Relaxed structures from a DFT study of these cases:
- (cyclopentadienyl)tris(dimethylamido)hafnium adsorbed on a full inhibitor layer of 3-hexyne (bound by hexyne + H* → C6H11*; 2.5 per nm²) on amorphous HfO2 with 6.7 OH per nm²
- the reaction O-H* + HfCp(NMe2)3 → O-Hf(C5H5)(NMe2)2* + HNMe2 (HfCp(NMe2)3 = (cyclopentadienyl)tris(dimethylamido)hafnium) at a full inhibitor layer of 3-hexyne (bound by hexyne + H* → C6H11*; 2.5 per nm²) on amorphous HfO2 with 6.7 OH per nm²
- the reaction O-[C6H11]* + HfCp(NMe2)3 → O-Hf(C5H5)(NMe2)2* + [C6H11]NMe2 (HfCp(NMe2)3 = (cyclopentadienyl)tris(dimethylamido)hafnium) at a full inhibitor layer of 3-hexyne (bound by hexyne + H* → C6H11*; 2.5 per nm²) on amorphous HfO2 with 6.7 OH per nm²
- (cyclopentadienyl)tris(dimethylamido)hafnium adsorbed on a full inhibitor layer of 3-hexyne (bound by hexyne + H* → C6H11*; 2.5 per nm²), less one molecule per cell, on amorphous HfO2 with 6.7 OH per nm²
- the reaction O-H* + HfCp(NMe2)3 → O-Hf(C5H5)(NMe2)2* + HNMe2 (HfCp(NMe2)3 = (cyclopentadienyl)tris(dimethylamido)hafnium) at a full inhibitor layer of 3-hexyne (bound by hexyne + H* → C6H11*; 2.5 per nm²), less one molecule per cell, on amorphous HfO2 with 6.7 OH per nm²
- the reaction O-[C6H11]* + HfCp(NMe2)3 → O-Hf(C5H5)(NMe2)2* + [C6H11]NMe2 (HfCp(NMe2)3 = (cyclopentadienyl)tris(dimethylamido)hafnium) at a full inhibitor layer of 3-hexyne (bound by hexyne + H* → C6H11*; 2.5 per nm²), less one molecule per cell, on amorphous HfO2 with 6.7 OH per nm²

They can include metastable forms and reference structures, such as a clean host or a free molecule. Learned potentials proposed many of the starting structures, and made any amorphous part.

A slab (C21H50Hf29N2O63), relaxed in r2SCAN+rVV10 with the first 49 atoms held:
165
Lattice="11.0452 0 0 -0.3012 10.8186 0 0 0 35" pbc="T T F"
H 3.936 6.808 6
O 4.147 7.473 6.655
H 0.503 1.544 7.021
H 2.618 3.776 7.005
O 1.034 0.885 7.479
O 1.971 3.436 7.627
H 6.892 8.544 7.691
O 1.544 9.102 7.869
O 9.528 8.735 8.066
Hf 3.057 7.979 8.209
H 4.377 10.627 8.22
O 2.018 6.307 8.3
O 4.565 9.685 8.311
O 6.901 8.257 8.61
Hf -0.088 9.996 8.559
O 10.165 4.413 8.75
Hf 2.333 1.742 8.914
O 4.261 1.958 8.916
Hf 1.026 4.792 8.981
H 6.879 6.044 8.958
O 9.872 0.572 9.287
O 6.962 5.309 9.578
O 7.571 2.533 9.751
Hf 8.725 8.243 9.782
O 1.72 0.124 9.932
Hf 5.617 9.168 10.042
O 1.548 3.061 10.13
Hf 8.717 4.309 10.109
O 3.958 7.954 10.117
Hf 5.618 2.347 10.356
O 9.403 6.454 10.389
O 10.53 9.066 10.431
O 5.564 0.263 10.567
Hf 8.797 1.012 10.78
O 7.66 9.826 10.836
O 0.983 5.385 10.872
O 5.046 4.194 10.951
O 6.887 7.56 10.973
O 9.74 2.813 11.216
Hf 6.206 5.764 11.69
O 1.466 8.172 11.661
Hf 0.733 10.249 11.7
Hf -0.152 6.857 11.828
Hf 0.517 3.438 11.92
O 7.726 4.499 11.956
O 4.279 2.079 12.061
O 6.846 1.814 12.203
Hf 3.387 7.977 12.179
O 5.192 9.052 12.168
O 9.967 0.177 12.258
O 1.002 1.49 12.346
O 4.183 6.123 12.357
Hf 5.161 0.298 12.634
O 10.274 5.044 12.582
O 2.785 10.185 12.56
Hf 7.382 8.691 12.748
Hf 4.051 3.953 12.826
O 9.407 8.104 12.783
O 2.082 4.012 13.144
O 6.755 6.883 13.49
O 6.714 10.473 13.461
Hf 7.463 3.157 13.595
O 5.795 4.323 13.657
O 0.443 9.91 13.727
O 0.391 6.882 13.907
Hf 10.777 1.072 13.984
O -0.057 3.163 14.172
O 3.014 8.094 14.249
O 8.856 1.764 14.287
O 4.19 10.815 14.542
Hf 10.228 5.161 14.558
Hf 10.147 8.611 14.731
O 3.848 2.749 14.849
O 8.273 4.718 14.842
O 7.93 8.769 14.828
Hf 2.242 10.072 14.757
O 6.52 1.882 15.005
Hf 7.891 0.16 15.124
O 1.527 1.23 15.081
Hf 1.865 3.33 15.093
H 5.687 4.971 15.102
O 3.213 5.165 15.207
Hf 7.457 6.659 15.396
Hf 1.923 6.799 15.381
O 9.607 10.537 15.376
O 9.484 6.841 15.582
O 0.768 5.048 15.755
Hf 4.837 1.415 15.937
O 0.991 8.625 15.858
O 5.805 5.428 16.002
H 10.324 3.02 16.618
O 3.336 0.013 16.684
O 6.509 0.031 16.699
Hf 4.121 4.815 17.043
O 7.115 7.64 17.148
H 6.064 9.968 17.069
O 2.429 3.36 17.211
O 2.875 6.569 17.247
H 9.249 8.988 17.232
H 2.639 0.289 17.293
O 5.071 2.897 17.45
C 10.123 3.324 17.649
H 9.322 4.069 17.627
H 4.594 8.697 17.748
H 0.551 4.871 17.929
H 5.831 2.973 18.032
H 2.984 7.101 18.067
C 8.06 7.464 18.107
H 9.748 2.434 18.16
C 1.549 3.026 18.221
C 9.033 8.604 18.233
C 0.322 3.89 18.342
H 2.086 9.082 18.401
H 9.986 8.253 18.638
H 7.271 5.652 18.733
H 7.536 10.119 18.673
C 4.77 8.618 18.831
O 4.608 5.29 18.901
C 8.081 6.364 18.878
H 2.695 1.459 19.043
H 5.635 7.96 18.969
H 9.186 10.615 19.037
C 1.762 2.017 19.083
C 8.492 9.771 19.064
H 5.043 9.614 19.211
H 0.098 4.023 19.4
H 10.09 5.881 19.407
C 2.476 9.008 19.428
N 3.595 8.104 19.523
H 2.771 10.018 19.736
H 10.822 1.944 19.877
C 9.129 6.036 19.907
H 0.322 10.41 20.039
H 1.003 6.414 20.118
H 1.664 8.68 20.074
H 8.342 9.48 20.105
C 0.796 1.745 20.213
H 2.193 4.013 20.269
H 8.876 5.068 20.349
Hf 4.132 6.376 20.463
H 9.912 7.913 20.717
C 0.829 0.344 20.801
C 1.681 6.088 20.892
H 0.974 2.462 21.027
C 2.285 4.817 20.98
C 9.338 7.044 21.042
H 1.797 0.118 21.251
H 8.379 7.404 21.409
H 0.07 0.247 21.579
N 5.783 6.785 21.619
H 6.29 4.75 21.733
H 5.402 8.836 21.828
H 9.886 6.588 21.87
C 2.145 6.867 21.985
C 3.132 4.813 22.115
H 1.877 7.893 22.194
C 6.391 5.672 22.316
H 3.745 3.985 22.441
C 5.894 8.019 22.364
H 7.465 5.826 22.481
H 6.941 8.316 22.522
C 3.029 6.077 22.744
H 5.935 5.494 23.306
H 5.433 7.949 23.366
H 3.564 6.392 23.627

A molecule (C8H17N), relaxed in r2SCAN+rVV10:
26
C8H17N
H 1.842 0.936 -0.133
C -2.551 0.337 0.285
C -1.364 -0.398 -0.339
C -0.035 0.059 0.202
C 0.885 0.674 -0.569
C 0.737 1.029 -2.019
C 1.343 -0.022 -2.954
H -2.478 1.408 0.088
H -2.578 0.207 1.367
H -3.495 -0.023 -0.128
H -1.37 -0.255 -1.418
H -1.476 -1.477 -0.191
H -0.31 1.19 -2.284
H 1.237 1.987 -2.199
H 2.396 -0.189 -2.716
H 1.277 0.286 -4
H 0.828 -0.977 -2.842
C 1.358 0.378 2.168
N 0.134 -0.119 1.584
C -0.271 -1.394 2.152
H 1.293 0.285 3.252
H 2.252 -0.169 1.827
H 1.489 1.431 1.915
H -1.295 -1.638 1.878
H 0.38 -2.224 1.835
H -0.227 -1.324 3.239

A slab (C23H57Hf29N3O63), relaxed in r2SCAN+rVV10 with the first 49 atoms held:
175
Lattice="11.0452 0 0 -0.3012 10.8186 0 0 0 32.5" pbc="T T F"
H 3.936 6.808 6
O 4.147 7.473 6.655
H 0.503 1.544 7.021
H 2.618 3.776 7.005
O 1.034 0.885 7.479
O 1.971 3.436 7.627
H 6.892 8.544 7.691
O 1.544 9.102 7.869
O 9.528 8.735 8.066
Hf 3.057 7.979 8.209
H 4.377 10.627 8.22
O 2.018 6.307 8.3
O 4.565 9.685 8.312
O 6.901 8.257 8.61
Hf -0.088 9.996 8.559
O 10.165 4.413 8.75
Hf 2.333 1.742 8.914
O 4.261 1.958 8.916
Hf 1.026 4.792 8.981
H 6.879 6.044 8.958
O 9.872 0.572 9.287
O 6.962 5.309 9.578
O 7.571 2.533 9.751
Hf 8.725 8.243 9.782
O 1.72 0.124 9.932
Hf 5.617 9.168 10.042
O 1.548 3.061 10.13
Hf 8.717 4.309 10.109
O 3.958 7.954 10.117
Hf 5.618 2.347 10.356
O 9.403 6.454 10.389
O 10.53 9.066 10.431
O 5.564 0.263 10.567
Hf 8.797 1.012 10.78
O 7.66 9.826 10.836
O 0.983 5.385 10.872
O 5.046 4.194 10.951
O 6.887 7.56 10.973
O 9.74 2.813 11.216
Hf 6.206 5.764 11.69
O 1.466 8.172 11.661
Hf 0.733 10.249 11.7
Hf -0.152 6.857 11.828
Hf 0.517 3.438 11.92
O 7.726 4.499 11.956
O 4.279 2.079 12.061
O 6.846 1.814 12.203
Hf 3.387 7.977 12.179
O 5.192 9.052 12.168
O 9.95 0.165 12.27
O 0.979 1.475 12.34
O 4.172 6.117 12.327
O 2.791 10.177 12.55
Hf 5.157 0.3 12.64
O 10.293 5.039 12.592
Hf 4.024 4.001 12.766
O 9.414 8.095 12.802
Hf 7.386 8.696 12.752
O 2.084 3.88 13.145
O 6.759 6.881 13.463
O 6.69 10.457 13.501
Hf 7.474 3.129 13.6
O 5.781 4.277 13.581
O 0.449 9.904 13.734
O 0.415 6.86 13.917
Hf 10.786 1.061 13.992
O -0.073 3.153 14.216
O 8.858 1.735 14.276
O 3.018 8.107 14.253
O 4.437 0.109 14.535
Hf 10.238 5.151 14.576
O 8.282 4.707 14.817
H 5.723 4.974 14.835
Hf 10.161 8.6 14.756
Hf 2.247 10.076 14.771
O 7.932 8.757 14.853
O 6.525 1.884 15.022
O 3.182 5.204 14.996
O 1.569 1.227 15.07
Hf 1.855 3.325 15.138
Hf 7.909 0.151 15.153
O 3.899 2.876 15.233
Hf 7.456 6.661 15.377
Hf 1.937 6.793 15.39
O 9.621 10.523 15.399
O 9.495 6.829 15.598
O 0.744 5.042 15.829
O 5.808 5.402 15.764
O 0.994 8.617 15.872
Hf 4.917 1.337 16.066
O 3.112 10.699 16.715
O 6.6 0.084 16.776
Hf 4.203 4.633 16.77
H 9.265 3.169 16.942
O 7.014 7.44 17.125
O 2.349 3.578 17.212
O 3.006 6.405 17.2
H 7.175 4.329 17.298
H 6.167 10.103 17.347
H 4.782 8.485 17.511
H 2.542 10.765 17.49
O 4.999 2.77 17.578
H 1.68 4.167 17.583
H 9.448 7.925 17.873
C 9.268 2.896 18.003
H 3.19 6.895 18.007
H 8.683 1.975 18.102
H 5.745 2.947 18.185
C 6.676 8.074 18.237
H 8.973 9.6 18.181
H 10.299 2.682 18.3
C 7.299 4.396 18.376
C 5.451 8.635 18.358
O 5.105 5.265 18.493
C 9.096 8.615 18.642
H 2.048 2.068 18.722
H 9.343 4.889 18.771
H 0.055 0.281 18.869
C 8.67 4.021 18.851
C 6.259 4.913 19.077
H 2.798 8.609 19.196
H 1.13 5.37 19.283
C 7.784 8.121 19.253
H 9.876 8.693 19.401
H 4.572 10.316 19.373
C 0.795 0.464 19.635
C 1.85 1.402 19.551
H 7.934 7.103 19.629
C 4.836 9.267 19.567
H 2.343 4.142 19.726
H 8.684 3.725 19.904
C 3.563 8.52 19.976
H 9.171 0.33 20.064
C 1.596 4.827 20.127
H 3.777 7.459 20.136
H 7.496 8.744 20.101
H 7.773 1.382 20.32
H 5.54 9.279 20.403
C 6.263 5.118 20.566
H 2.125 5.589 20.722
H 10.232 5.688 20.71
C 8.584 0.834 20.829
C 2.599 1.323 20.75
H 5.962 6.154 20.758
N 0.611 4.13 20.918
H 4.285 4.303 20.89
H 3.126 8.929 20.888
C 0.589 10.624 20.887
H 3.462 1.925 20.998
H 7.275 4.996 20.96
H 5.591 3.129 21.11
C 5.297 4.17 21.275
H -0.081 9.862 21.259
H 8.1 0.063 21.451
Hf 0.361 2.187 21.517
C 10.724 5.087 21.489
C 2.009 0.334 21.575
N 9.403 1.715 21.635
H 9.938 4.589 22.063
H 7.8 2.986 22.21
H 0.193 5.787 22.167
H 5.28 4.349 22.352
H 2.344 0.045 22.559
C 8.57 2.334 22.654
H 8.038 1.571 23.244
H 9.168 2.931 23.344
H 1.844 4.256 23.343
N 0.724 2.494 23.5
H 10.777 0.714 24.01
C 1.598 3.49 24.079
H 2.542 3.048 24.439
C 0.389 1.464 24.46
H 1.282 0.944 24.842
H 1.127 3.981 24.944
H 10.909 1.884 25.331

A slab (C23H57Hf29N3O63), relaxed in r2SCAN+rVV10 with the first 49 atoms held:
175
Lattice="11.0452 0 0 -0.3012 10.8186 0 0 0 32.5" pbc="T T F"
H 3.936 6.808 6
O 4.147 7.473 6.655
H 0.503 1.544 7.021
H 2.618 3.776 7.005
O 1.034 0.885 7.479
O 1.971 3.436 7.627
H 6.892 8.544 7.691
O 1.544 9.102 7.869
O 9.528 8.735 8.066
Hf 3.057 7.979 8.209
H 4.377 10.627 8.22
O 2.018 6.307 8.3
O 4.565 9.685 8.312
O 6.901 8.257 8.61
Hf -0.088 9.996 8.559
O 10.165 4.413 8.75
Hf 2.333 1.742 8.914
O 4.261 1.958 8.916
Hf 1.026 4.792 8.981
H 6.879 6.044 8.958
O 9.872 0.572 9.287
O 6.962 5.309 9.578
O 7.571 2.533 9.751
Hf 8.725 8.243 9.782
O 1.72 0.124 9.932
Hf 5.617 9.168 10.042
O 1.548 3.061 10.13
Hf 8.717 4.309 10.109
O 3.958 7.954 10.117
Hf 5.618 2.347 10.356
O 9.403 6.454 10.389
O 10.53 9.066 10.431
O 5.564 0.263 10.567
Hf 8.797 1.012 10.78
O 7.66 9.826 10.836
O 0.983 5.385 10.872
O 5.046 4.194 10.951
O 6.887 7.56 10.973
O 9.74 2.813 11.216
Hf 6.206 5.764 11.69
O 1.466 8.172 11.661
Hf 0.733 10.249 11.7
Hf -0.152 6.857 11.828
Hf 0.517 3.438 11.92
O 7.726 4.499 11.956
O 4.279 2.079 12.061
O 6.846 1.814 12.203
Hf 3.387 7.977 12.179
O 5.192 9.052 12.168
O 9.95 0.168 12.272
O 0.977 1.477 12.345
O 4.171 6.115 12.325
O 2.789 10.173 12.544
Hf 5.165 0.303 12.636
O 10.294 5.037 12.592
Hf 4.022 4.005 12.762
O 9.41 8.093 12.802
Hf 7.386 8.69 12.752
O 2.084 3.871 13.153
O 6.752 6.875 13.465
O 6.697 10.454 13.494
Hf 7.472 3.125 13.607
O 5.773 4.262 13.589
O 0.446 9.906 13.734
O 0.413 6.863 13.914
Hf 10.788 1.062 13.997
O -0.074 3.156 14.227
O 8.86 1.733 14.286
O 3.023 8.11 14.251
O 4.427 0.135 14.515
Hf 10.238 5.149 14.575
O 8.28 4.71 14.81
Hf 10.165 8.594 14.759
Hf 2.252 10.079 14.761
H 5.731 4.949 14.862
O 7.925 8.749 14.86
O 6.526 1.872 15.024
O 3.189 5.196 15
O 1.564 1.228 15.085
Hf 7.907 0.141 15.15
Hf 1.856 3.333 15.151
O 3.886 2.871 15.281
Hf 7.455 6.656 15.379
Hf 1.946 6.796 15.391
O 9.623 10.516 15.411
O 9.492 6.827 15.602
O 0.754 5.058 15.821
O 5.824 5.377 15.788
O 0.988 8.614 15.868
Hf 4.919 1.321 16.075
O 6.573 0.037 16.739
O 3.135 10.659 16.691
Hf 4.203 4.622 16.782
O 2.331 3.621 17.244
O 3.024 6.429 17.19
O 6.997 7.389 17.151
H 6.141 10.058 17.313
H 9.31 3.083 17.47
H 7.277 4.503 17.493
H 4.783 8.557 17.51
H 2.562 10.71 17.468
O 5.036 2.767 17.572
H 1.666 4.234 17.585
H 9.911 4.736 17.641
H 3.271 6.943 17.965
H 0.067 10.68 17.955
H 5.765 2.945 18.197
C 9.654 3.828 18.195
H 9.236 6.993 18.237
H 9.375 0.652 18.297
C 6.636 7.991 18.269
C 5.448 8.635 18.369
H 9.39 8.737 18.444
H 1.915 1.99 18.511
O 5.03 5.239 18.546
C 7.265 4.462 18.579
H 10.564 3.45 18.667
H 7.884 1.426 18.848
C 0.688 10.805 18.832
C 9.081 7.812 18.939
H 7.746 10.496 18.941
C 8.6 0.617 19.066
C 1.808 1.104 19.122
C 8.574 4.118 19.234
C 6.125 4.841 19.204
H 4.048 9.923 19.303
C 7.631 7.876 19.397
C 4.937 9.353 19.586
H 9.733 7.65 19.799
H 8.492 3.26 19.91
H 8.915 4.953 19.862
H 7.395 6.955 19.942
H 0.374 8.898 19.942
C 0.864 9.856 19.872
H 5.664 10.101 19.926
H 1.97 3.61 20.13
H 7.483 8.697 20.104
C 2.488 0.845 20.339
H 0.718 4.842 20.348
N 9.162 0.743 20.393
H 3.827 7.711 20.494
H 4.079 3.737 20.601
C 5.962 4.784 20.696
H 3.179 1.512 20.833
H 5.472 2.67 20.796
C 1.264 4.024 20.849
C 4.589 8.446 20.768
C 1.79 10.386 20.799
Hf 0.07 1.013 20.994
H 5.52 5.726 21.033
C 5.043 3.63 21.097
H 5.468 7.898 21.109
H 7.41 1.632 21.194
H 6.937 4.679 21.179
N 0.358 3.011 21.334
H 7.173 10.69 21.341
C 8.09 0.783 21.373
H 4.213 9.028 21.612
H 1.84 4.483 21.667
H 2.114 9.907 21.71
H 9.867 4.416 21.76
H 4.875 3.606 22.176
C 10.431 3.604 22.24
H 9.739 9.414 22.205
H 8.487 0.876 22.385
H 9.71 2.861 22.594
N 10.989 0.335 22.911
H 10.925 4.028 23.128
C 10.221 9.798 23.111
H -0.006 9.108 23.376
H 0.939 1.877 23.914
H 9.477 9.746 23.92
C 0.601 0.854 24.087
H 1.478 0.25 24.371
H 10.969 0.861 24.954

A slab (C23H57Hf29N3O63), relaxed in r2SCAN+rVV10 with the first 49 atoms held:
175
Lattice="11.0452 0 0 -0.3012 10.8186 0 0 0 32.5" pbc="T T F"
H 3.936 6.808 6
O 4.147 7.473 6.655
H 0.503 1.544 7.021
H 2.618 3.776 7.005
O 1.034 0.885 7.479
O 1.971 3.436 7.627
H 6.892 8.544 7.691
O 1.544 9.102 7.869
O 9.528 8.735 8.066
Hf 3.057 7.979 8.209
H 4.377 10.627 8.22
O 2.018 6.307 8.3
O 4.565 9.685 8.312
O 6.901 8.257 8.61
Hf -0.088 9.996 8.559
O 10.165 4.413 8.75
Hf 2.333 1.742 8.914
O 4.261 1.958 8.916
Hf 1.026 4.792 8.981
H 6.879 6.044 8.958
O 9.872 0.572 9.287
O 6.962 5.309 9.578
O 7.571 2.533 9.751
Hf 8.725 8.243 9.782
O 1.72 0.124 9.932
Hf 5.617 9.168 10.042
O 1.548 3.061 10.13
Hf 8.717 4.309 10.109
O 3.958 7.954 10.117
Hf 5.618 2.347 10.356
O 9.403 6.454 10.389
O 10.53 9.066 10.431
O 5.564 0.263 10.567
Hf 8.797 1.012 10.78
O 7.66 9.826 10.836
O 0.983 5.385 10.872
O 5.046 4.194 10.951
O 6.887 7.56 10.973
O 9.74 2.813 11.216
Hf 6.206 5.764 11.69
O 1.466 8.172 11.661
Hf 0.733 10.249 11.7
Hf -0.152 6.857 11.828
Hf 0.517 3.438 11.92
O 7.726 4.499 11.956
O 4.279 2.079 12.061
O 6.846 1.814 12.203
Hf 3.387 7.977 12.179
O 5.192 9.052 12.168
O 9.949 0.166 12.271
O 0.977 1.475 12.341
O 4.173 6.116 12.326
Hf 5.157 0.3 12.64
O 10.293 5.038 12.591
O 2.791 10.176 12.551
Hf 4.023 4.003 12.762
O 9.413 8.094 12.801
Hf 7.386 8.696 12.751
O 2.083 3.878 13.148
O 6.757 6.879 13.462
O 6.691 10.456 13.501
Hf 7.472 3.128 13.602
O 5.777 4.272 13.582
O 0.448 9.904 13.733
O 0.416 6.859 13.915
Hf 10.784 1.061 13.992
O -0.075 3.153 14.217
O 8.857 1.735 14.281
O 3.019 8.106 14.254
O 4.436 0.11 14.535
Hf 10.238 5.151 14.575
O 8.281 4.706 14.817
H 5.722 4.972 14.837
Hf 10.161 8.6 14.756
Hf 2.246 10.077 14.77
O 7.931 8.755 14.852
O 6.523 1.882 15.024
O 3.183 5.202 14.997
O 1.567 1.226 15.07
Hf 1.854 3.325 15.14
Hf 7.908 0.149 15.154
O 3.896 2.875 15.242
Hf 7.456 6.66 15.376
Hf 1.937 6.793 15.389
O 9.621 10.521 15.399
O 9.495 6.828 15.597
O 0.744 5.043 15.828
O 5.808 5.4 15.766
O 0.992 8.616 15.871
Hf 4.916 1.335 16.068
O 3.111 10.696 16.715
O 6.598 0.081 16.777
Hf 4.201 4.631 16.77
H 9.286 3.189 16.953
O 7.019 7.44 17.126
O 2.344 3.579 17.215
O 3.003 6.403 17.2
H 7.175 4.327 17.305
H 6.169 10.104 17.352
H 4.79 8.484 17.525
H 2.538 10.762 17.487
O 4.997 2.767 17.582
H 1.675 4.17 17.583
H 9.449 7.959 17.851
C 9.277 2.909 18.012
H 3.192 6.896 18.005
H 8.69 1.988 18.1
H 5.744 2.947 18.185
C 6.686 8.071 18.242
H 8.967 9.624 18.199
H 10.304 2.692 18.319
C 7.299 4.399 18.383
C 5.461 8.63 18.372
O 5.103 5.267 18.492
C 9.101 8.63 18.638
H 2.09 2.091 18.763
H 9.34 4.901 18.788
H 0.08 0.321 18.873
C 8.671 4.029 18.862
C 6.257 4.916 19.08
H 2.806 8.625 19.216
H 1.085 5.361 19.28
C 7.799 8.115 19.252
H 9.89 8.699 19.389
H 4.594 10.313 19.395
C 0.816 0.487 19.646
C 1.881 1.417 19.583
H 7.962 7.092 19.612
C 4.852 9.262 19.584
H 2.33 4.164 19.715
H 8.68 3.729 19.914
C 3.574 8.521 19.991
H 9.2 0.337 20.063
C 1.577 4.839 20.121
H 3.782 7.456 20.135
H 7.511 8.723 20.11
H 7.789 1.368 20.335
H 5.558 9.265 20.419
C 6.256 5.127 20.568
H 2.102 5.617 20.698
C 8.61 0.826 20.836
C 2.62 1.315 20.786
H 10.206 5.664 20.751
H 5.95 6.163 20.755
N 0.621 4.134 20.939
H 4.282 4.294 20.868
H 3.147 8.921 20.912
C 0.594 10.631 20.89
H 3.486 1.906 21.05
H 7.266 5.009 20.968
H 5.597 3.138 21.124
H -0.085 9.869 21.246
C 5.288 4.176 21.273
H 8.139 0.043 21.454
Hf 0.377 2.19 21.537
C 10.73 5.081 21.523
C 2.013 0.322 21.593
N 9.419 1.713 21.645
H 9.971 4.576 22.125
H 7.803 2.965 22.225
H 0.204 5.798 22.179
H 5.25 4.366 22.348
H 2.337 0.019 22.578
C 8.578 2.318 22.667
H 8.054 1.547 23.252
H 9.171 2.916 23.361
H 1.797 4.28 23.389
N 0.72 2.49 23.523
H 10.815 0.679 24.009
C 1.546 3.514 24.124
C 0.384 1.454 24.477
H 2.488 3.103 24.522
H 1.281 0.97 24.897
H 1.029 4 24.966
H 10.855 1.86 25.325

A slab (C12H34Hf28O63), relaxed in r2SCAN+rVV10 with the first 49 atoms held:
137
Lattice="11.0452 0 0 -0.3012 10.8186 0 0 0 30" pbc="T T F"
H 3.936 6.808 6
O 4.147 7.473 6.655
H 0.503 1.544 7.021
H 2.618 3.776 7.005
O 1.034 0.885 7.479
O 1.971 3.436 7.627
H 6.892 8.544 7.691
O 1.544 9.102 7.87
O 9.528 8.735 8.066
Hf 3.057 7.979 8.209
H 4.377 10.627 8.22
O 2.018 6.307 8.3
O 4.565 9.685 8.312
O 6.901 8.257 8.61
Hf -0.088 9.996 8.559
O 10.165 4.413 8.75
Hf 2.333 1.742 8.914
O 4.261 1.958 8.916
Hf 1.026 4.792 8.981
H 6.879 6.044 8.958
O 9.872 0.572 9.287
O 6.962 5.309 9.578
O 7.571 2.533 9.751
Hf 8.725 8.243 9.782
O 1.72 0.124 9.932
Hf 5.617 9.168 10.042
O 1.548 3.061 10.13
Hf 8.717 4.309 10.109
O 3.958 7.954 10.117
Hf 5.618 2.347 10.356
O 9.403 6.454 10.389
O 10.53 9.066 10.431
O 5.564 0.263 10.567
Hf 8.797 1.012 10.78
O 7.66 9.826 10.836
O 0.983 5.385 10.872
O 5.046 4.194 10.951
O 6.887 7.56 10.973
O 9.74 2.813 11.216
Hf 6.206 5.764 11.69
O 1.466 8.172 11.661
Hf 0.733 10.249 11.7
Hf -0.152 6.857 11.828
Hf 0.517 3.438 11.92
O 7.726 4.499 11.956
O 4.279 2.079 12.061
O 6.846 1.814 12.203
Hf 3.387 7.977 12.179
O 5.192 9.052 12.168
O 9.95 0.167 12.269
O 0.979 1.476 12.339
O 4.174 6.118 12.33
Hf 5.166 0.303 12.64
O 10.291 5.039 12.591
O 2.79 10.179 12.554
Hf 4.027 3.997 12.773
O 9.412 8.096 12.804
Hf 7.386 8.693 12.751
O 2.083 3.884 13.148
O 6.761 6.877 13.467
O 6.699 10.457 13.492
Hf 7.479 3.134 13.597
O 5.785 4.28 13.585
O 0.448 9.904 13.731
O 0.411 6.861 13.915
Hf 10.784 1.061 13.989
O -0.076 3.154 14.212
O 8.859 1.739 14.283
O 3.018 8.108 14.253
O 4.453 0.095 14.536
Hf 10.237 5.152 14.577
O 8.284 4.706 14.827
Hf 10.16 8.603 14.756
Hf 2.252 10.078 14.758
H 5.74 4.963 14.854
O 7.923 8.756 14.858
O 6.523 1.883 15.005
O 3.182 5.212 14.998
Hf 7.906 0.151 15.148
O 1.564 1.227 15.067
Hf 1.849 3.321 15.139
O 3.895 2.879 15.203
Hf 7.457 6.666 15.383
Hf 1.928 6.796 15.387
O 9.618 10.522 15.393
O 9.496 6.834 15.604
O 0.742 5.035 15.829
O 5.822 5.393 15.783
O 0.994 8.623 15.868
Hf 4.918 1.357 16.051
O 3.098 10.729 16.705
O 6.594 0.091 16.767
Hf 4.188 4.647 16.765
O 7.009 7.429 17.143
O 2.364 3.544 17.215
O 2.97 6.411 17.195
H 6.148 10.098 17.315
H 2.769 0.05 17.418
H 9.208 3.081 17.399
H 4.745 8.473 17.414
O 5.046 2.807 17.543
H 7.19 4.461 17.507
H 1.691 4.106 17.617
H 9.35 8.287 17.927
H 3.177 6.893 18.001
H 5.762 3.004 18.179
C 6.61 8.075 18.228
C 5.378 8.633 18.286
H 8.726 9.861 18.446
H 8.426 1.995 18.547
C 9.092 2.859 18.466
O 4.999 5.316 18.51
C 7.203 4.486 18.595
C 8.935 8.838 18.773
H 10.07 2.576 18.861
H 2.697 8.795 18.933
H 9.235 4.892 19.135
C 8.508 4.069 19.202
C 6.091 4.965 19.201
H 4.581 10.405 19.195
C 7.669 8.152 19.29
C 4.737 9.343 19.437
H 7.91 7.125 19.584
H 9.7 8.885 19.55
C 3.378 8.732 19.787
H 3.488 7.679 20.064
H 7.29 8.666 20.175
H 8.403 3.839 20.265
H 5.384 9.326 20.317
H 2.905 9.252 20.623
H 3.906 4.383 20.734
C 5.931 5.149 20.683
H 5.649 6.196 20.848
H 5.134 3.185 21.148
H 6.882 4.99 21.194
C 4.85 4.235 21.26
H 4.689 4.432 22.32
